Relaxed structures: Tl on AlAs(001)

The contact is strained to fit the semiconductor's face, in one or more orientations, and the learned potential PET-MAD chose the terminations. DFT then relaxed each cell, with the semiconductor's middle held.

A periodic cell with two interfaces (Al48As54Tl42), relaxed in r2SCAN:
144
Lattice="4.0138 8.0275 0 -8.0275 8.0275 0 -0.3957 -3.3892 38.0067" pbc="T T T"
As 0 2.007 0
As -4.014 6.021 0
As 0 6.021 0
As -4.014 10.034 0
As 0 10.034 0
As -4.014 14.048 0
Al -2.007 2.007 1.419
Al -6.021 6.021 1.419
Al -2.007 6.021 1.419
Al 2.007 6.021 1.419
Al -6.021 10.034 1.419
Al -2.007 10.034 1.419
As -2.007 4.014 2.838
As 2.007 4.014 2.838
As -6.021 8.027 2.838
As -2.007 8.028 2.838
As 2.007 8.028 2.838
As -2.007 12.041 2.838
Al 0 0 4.257
Al -4.014 4.014 4.257
Al 0 4.014 4.257
Al -4.014 8.028 4.257
Al 0 8.028 4.257
Al -4.014 12.041 4.257
As -4.019 10.036 5.649
As -0.025 2.024 5.7
As -3.997 6.017 5.655
As 0.019 6.005 5.707
As 0.034 10.019 5.682
As -4.038 14.066 5.684
Al -6.011 6.089 7.04
Al -2.004 9.964 7.036
Al -2.014 5.927 7.097
Al -6.013 10.135 7.07
Al -2.013 1.99 7.179
Al 2.017 6.052 7.171
As -1.997 12.037 8.315
As -6.002 8.134 8.434
As -2.03 7.936 8.453
As -2.057 3.982 8.645
As 2.088 4.048 8.604
As 2.002 8.036 8.664
Al -4.214 3.986 9.937
Al -4.019 8.109 9.881
Al -3.801 12.051 9.929
Al 0.124 0.042 9.97
Al 0.038 4.01 9.984
Al -0.125 7.976 9.987
As -4.725 6.074 11.25
As -3.342 10.03 11.383
As -0.762 10.005 11.387
As -3.277 14.078 11.364
As 0.148 2.027 11.488
As -0.006 5.983 11.494
Tl 2.194 4.086 12.669
Tl 2.034 7.926 12.764
Tl -1.865 3.687 12.908
Tl -2.262 7.295 12.918
Tl -5.945 8.593 13.33
Tl -5.067 5.149 14.143
Tl -0.455 9.92 14.572
Tl -4.158 13.897 14.91
Tl -3.687 10.507 15.188
Tl 0.257 6.448 15.499
Tl 1.023 3.18 15.829
Tl -1.446 0.879 15.924
Tl -3.068 7.302 16.059
Tl -2.323 4.076 16.413
Tl -6.372 7.882 16.924
Tl -5.794 4.422 17.358
Tl 2.926 5.063 17.928
Tl -0.998 9.145 17.866
Tl -4.277 9.93 18.468
Tl -0.456 5.909 18.664
Tl 0.391 2.557 18.927
Tl -1.941 0.073 18.986
Tl -3.826 6.461 19.105
Tl -2.997 3.183 19.542
Tl -7.108 6.949 20.029
Tl -2.394 11.861 20.56
Tl -2.032 8.507 21.013
Tl 2.153 4.536 21.156
Tl -5.39 9.268 21.487
Tl -1.343 5.141 21.711
Tl -0.564 1.859 22.043
Tl 0.97 7.558 21.961
Tl -4.435 6.262 22.349
Tl -4.026 2.712 22.628
Tl -7.933 6.5 23.232
Tl -3.642 11.074 23.664
Tl 1.183 4.566 24.745
Tl -1.864 8.484 24.937
Tl -6.086 8.865 24.958
Tl -2.213 0.474 25.139
Tl -2.102 4.513 25.102
Tl -5.452 4.83 25.114
As -0.375 2.425 26.528
As -4.389 2.57 26.559
As -0.39 6.541 26.573
As -4.411 6.977 26.607
As -0.393 -2.108 26.661
As -4.42 11.384 26.719
Al -2.377 2.598 28.033
Al -2.397 6.657 28.044
Al 1.551 2.709 28.08
Al 1.599 6.517 28.079
Al -6.387 6.602 28.074
Al -2.342 10.76 28.065
As -2.39 0.572 29.442
As -6.432 8.665 29.44
As -2.413 8.693 29.443
As -2.409 4.626 29.461
As 1.548 4.617 29.601
As -6.363 4.661 29.568
Al -0.4 0.627 30.889
Al -4.364 4.635 30.947
Al -4.417 8.649 30.876
Al -0.395 8.654 30.869
Al -4.405 12.662 30.927
Al -0.459 4.643 30.957
As -0.393 -1.374 32.328
As -4.4 2.613 32.331
As -0.408 2.618 32.339
As -4.401 6.659 32.332
As -0.408 6.668 32.334
As -4.41 10.644 32.326
Al -2.403 2.631 33.749
Al 1.611 2.631 33.749
Al -6.416 6.645 33.749
Al -2.403 6.645 33.749
Al 1.611 6.645 33.749
Al -2.403 10.659 33.749
As -2.403 0.625 35.168
As -6.416 4.638 35.168
As -2.403 4.638 35.168
As 1.611 4.638 35.168
As -6.416 8.652 35.168
As -2.403 8.652 35.168
Al -0.396 0.625 36.588
Al -4.409 4.638 36.588
Al -0.396 4.638 36.588
Al -4.409 8.652 36.588
Al -0.396 8.652 36.588
Al -4.409 12.666 36.588

A periodic cell with two interfaces (Al48As54Tl43), relaxed in r2SCAN:
145
Lattice="4.0138 4.0138 0 -12.0413 12.0413 0 -3.1114 7.8103 38.6159" pbc="T T T"
As 0 2.007 0
As -4.014 6.021 0
As 0 6.021 0
As -8.027 10.034 0
As -4.014 10.034 0
As -8.027 14.048 0
Al -2.007 6.021 1.419
Al 2.007 6.021 1.419
Al -6.021 10.034 1.419
Al -2.007 10.034 1.419
Al -10.034 14.048 1.419
Al -6.021 14.048 1.419
As -2.007 4.014 2.838
As 2.007 4.014 2.838
As -6.021 8.027 2.838
As -2.007 8.027 2.838
As -10.034 12.041 2.838
As -6.021 12.041 2.838
Al 0 4.014 4.257
Al -4.014 8.027 4.257
Al 0 8.028 4.257
Al -8.027 12.041 4.257
Al -4.014 12.041 4.257
Al -8.028 16.055 4.257
As 0.013 2.023 5.649
As -8.036 14.034 5.648
As -3.997 6.021 5.7
As -0.003 6.036 5.671
As -8.013 10.018 5.672
As -4.014 10.034 5.7
Al 2.025 6.106 7.046
Al -6.031 13.956 7.04
Al -1.981 6.032 7.133
Al -6.029 10.015 7.133
Al -1.997 10.037 7.125
Al -10.031 14.049 7.066
As -10.076 11.96 8.374
As -9.984 16.135 8.386
As -1.915 4.025 8.57
As -6.032 8.017 8.574
As -1.961 8.034 8.56
As -6.091 12.023 8.561
Al -8.015 16.057 9.827
Al 0.181 4.085 9.925
Al -8.189 11.958 9.901
Al -3.986 8.015 9.974
Al 0.074 8.037 9.981
Al -4.068 12.019 9.981
As -11.295 14.029 11.22
As -8.745 14.055 11.18
As 0.291 6.035 11.438
As -8.34 10.015 11.394
As -3.914 6.018 11.472
As -4.049 10.023 11.45
Tl -1.939 8.089 12.926
Tl -2.003 11.502 12.937
Tl -1.772 4.688 13.007
Tl -6.239 10.913 13.049
Tl -9.558 17.33 13.213
Tl -6.537 14.356 13.258
Tl -10.026 14.203 14.069
Tl -8.661 11.517 15.56
Tl -3.466 6.181 15.806
Tl -0.024 6.946 15.828
Tl -6.098 8.801 15.898
Tl -5.212 12.179 15.909
Tl -12.704 15.2 15.945
Tl -2.813 9.525 16.085
Tl -10.824 13.011 17.538
Tl -7.436 13.91 17.581
Tl -10.225 16.76 17.656
Tl -1.672 5.218 18.357
Tl -6.793 10.598 18.546
Tl -4.453 7.759 18.618
Tl -1.258 8.451 18.902
Tl -3.514 11.065 19.228
Tl -5.427 13.56 20.031
Tl -11.634 15.077 20.003
Tl 1.154 6.841 20.093
Tl -8.992 12.753 20.224
Tl -8.417 15.943 20.437
Tl -3.126 6.279 21.381
Tl -5.132 8.95 21.549
Tl -12.466 17.151 22.32
Tl -1.986 9.447 22.474
Tl -7.464 11.275 22.615
Tl -4.073 12.016 22.663
Tl -6.829 14.603 23.004
Tl -9.33 17.854 23.003
Tl -10.151 14.126 23.233
Tl 0.46 7.997 24.513
Tl -2.9 7.424 25.173
Tl -2.074 11.586 25.546
Tl -5.585 11.802 25.649
Tl -12.186 16.299 25.604
Tl -8.569 15.997 25.729
Tl -5.001 15.881 25.755
As -3.12 13.762 27.133
As -3.126 9.508 27.181
As -7.101 13.902 27.159
As -7.106 18.079 27.178
As 0.941 9.123 27.388
As -11.132 18.615 27.355
Al -5.132 9.747 28.605
Al -5.102 13.834 28.641
Al -9.105 13.888 28.644
Al -1.172 9.656 28.677
Al -9.059 18.017 28.695
Al -13.118 17.88 28.77
As -1.119 11.747 30.038
As -5.122 11.789 30.035
As -9.121 15.922 30.047
As -5.101 15.864 30.056
As -1.173 7.783 30.225
As -9.048 19.913 30.212
Al -7.113 11.824 31.49
Al -3.124 11.804 31.474
Al -7.108 15.857 31.481
Al -11.131 19.86 31.542
Al -3.197 7.8 31.559
Al -11.057 15.855 31.568
As -3.126 9.825 32.941
As -7.124 13.841 32.914
As -3.111 13.82 32.913
As -7.111 17.839 32.942
As -11.123 17.861 32.962
As -11.151 21.854 32.963
Al -5.118 9.817 34.359
Al -1.105 9.817 34.359
Al -9.132 13.831 34.359
Al -5.118 13.831 34.359
Al -13.146 17.845 34.359
Al -9.132 17.845 34.359
As -5.118 11.824 35.778
As -1.105 11.824 35.778
As -9.132 15.838 35.778
As -5.118 15.838 35.778
As -13.146 19.852 35.778
As -9.132 19.852 35.778
Al -3.111 7.81 37.197
Al -7.125 11.824 37.197
Al -3.111 11.824 37.197
Al -11.139 15.838 37.197
Al -7.125 15.838 37.197
Al -11.139 19.852 37.197

A periodic cell with two interfaces (Al48As54Tl42), relaxed in r2SCAN:
144
Lattice="4.0138 8.0275 0 -8.0275 8.0275 0 -2.2738 1.1404 37.8837" pbc="T T T"
As 0 2.007 0
As -4.014 6.021 0
As 0 6.021 0
As -4.014 10.034 0
As 0 10.034 0
As -4.014 14.048 0
Al -2.007 2.007 1.419
Al -6.021 6.021 1.419
Al -2.007 6.021 1.419
Al 2.007 6.021 1.419
Al -6.021 10.034 1.419
Al -2.007 10.034 1.419
As -2.007 4.014 2.838
As -6.021 8.027 2.838
As -2.007 8.028 2.838
As 2.007 8.028 2.838
As -6.021 12.041 2.838
As -2.007 12.041 2.838
Al -4.014 4.014 4.257
Al 0 4.014 4.257
Al -8.028 8.028 4.257
Al -4.014 8.027 4.257
Al 0 8.027 4.257
Al -4.014 12.041 4.257
As -0.018 2.026 5.684
As -4.003 6.021 5.67
As -0.007 6.021 5.693
As -4.015 10.034 5.653
As 0.019 10.019 5.686
As -4.025 14.051 5.669
Al -6.021 6.03 7.064
Al -2.019 6.001 7.126
Al 2.009 6.047 7.112
Al -2.014 9.953 7.067
Al -6.016 10.118 7.068
Al -2.005 2.019 7.153
As -6.028 8.097 8.41
As -2.011 11.985 8.39
As -2.051 4.028 8.599
As -2.036 7.984 8.572
As 2.046 8.027 8.567
As -5.999 12.093 8.559
Al -4.153 3.934 9.948
Al -7.928 8.104 9.947
Al -4.125 8.052 9.93
Al -3.914 12.045 9.907
Al 0.006 4.058 9.981
Al 0.014 8.015 9.964
As -4.757 6.002 11.318
As -3.31 14.079 11.305
As -0.061 2.055 11.442
As -3.981 10.065 11.374
As 0.044 6.048 11.476
As -0.064 9.983 11.46
Tl -2.19 3.945 12.734
Tl -2.158 7.559 12.828
Tl -5.784 12.739 12.886
Tl 2.041 8.313 12.952
Tl -6.018 9.294 13.154
Tl -2.053 11.083 13.26
Tl -5.955 6.321 14.19
Tl -0.053 3.423 15.273
Tl 0.625 9.826 15.597
Tl -3.06 5.128 16.011
Tl 0.235 6.596 16.045
Tl -2.464 8.507 15.976
Tl -4.81 13.37 16.01
Tl -5.194 10.11 16.373
Tl -8.17 8.386 16.525
Tl -2.05 11.82 16.774
Tl -5.016 7.093 17.857
Tl -2.053 2.525 18.377
Tl -7.005 12.09 18.42
Tl -1.697 5.864 18.821
Tl 1.528 7.343 18.976
Tl -1.308 9.2 18.953
Tl -3.763 13.619 19.191
Tl -4.242 10.466 19.518
Tl -7.203 8.906 19.572
Tl -4.527 4.404 19.79
Tl -3.539 7.681 21.083
Tl -0.722 3.249 21.293
Tl 0.411 9.804 21.627
Tl -0.498 6.695 21.723
Tl -5.805 12.646 21.7
Tl -6.323 6.234 21.989
Tl -5.186 15.749 22.05
Tl -2.611 10.988 22.352
Tl -6.074 9.56 22.615
Tl -3.024 4.814 23.036
Tl 0.082 5.057 24.651
Tl -3.652 8.556 24.696
Tl -8.815 9.411 24.825
Tl -0.244 9.142 24.897
Tl -4.687 12.771 24.928
Tl -5.414 5.344 25.057
As -2.317 10.939 26.42
As -6.277 15.189 26.368
As -2.29 3.84 26.536
As -6.259 7.928 26.524
As -2.278 6.436 26.556
As -6.311 10.549 26.579
Al -0.203 7.062 27.911
Al -0.335 11.233 27.916
Al -4.312 15.29 27.89
Al -4.296 7.162 27.986
Al -4.259 11.046 27.962
Al -8.309 11.198 27.989
As -0.261 9.151 29.278
As -4.271 13.185 29.252
As -0.202 5.146 29.427
As -4.364 5.155 29.402
As -8.364 9.186 29.406
As -4.217 9.123 29.454
Al -2.284 5.151 30.766
Al -6.301 9.162 30.781
Al -2.206 9.162 30.808
Al 1.686 9.159 30.797
Al -6.219 13.183 30.789
Al -2.34 13.177 30.796
As -2.287 3.15 32.199
As -2.262 7.147 32.205
As -6.303 7.159 32.206
As -6.274 11.17 32.2
As -2.273 11.173 32.213
As -6.285 15.184 32.213
Al -4.281 7.161 33.627
Al -0.267 7.161 33.627
Al -8.294 11.175 33.627
Al -4.281 11.175 33.627
Al -0.267 11.175 33.627
Al -4.281 15.189 33.627
As -4.281 5.154 35.045
As -0.267 5.154 35.045
As -8.294 9.168 35.045
As -4.281 9.168 35.045
As -0.267 9.168 35.045
As -4.281 13.182 35.045
Al -2.274 5.154 36.465
Al -6.288 9.168 36.465
Al -2.274 9.168 36.465
Al 1.74 9.168 36.465
Al -6.288 13.182 36.465
Al -2.274 13.182 36.465
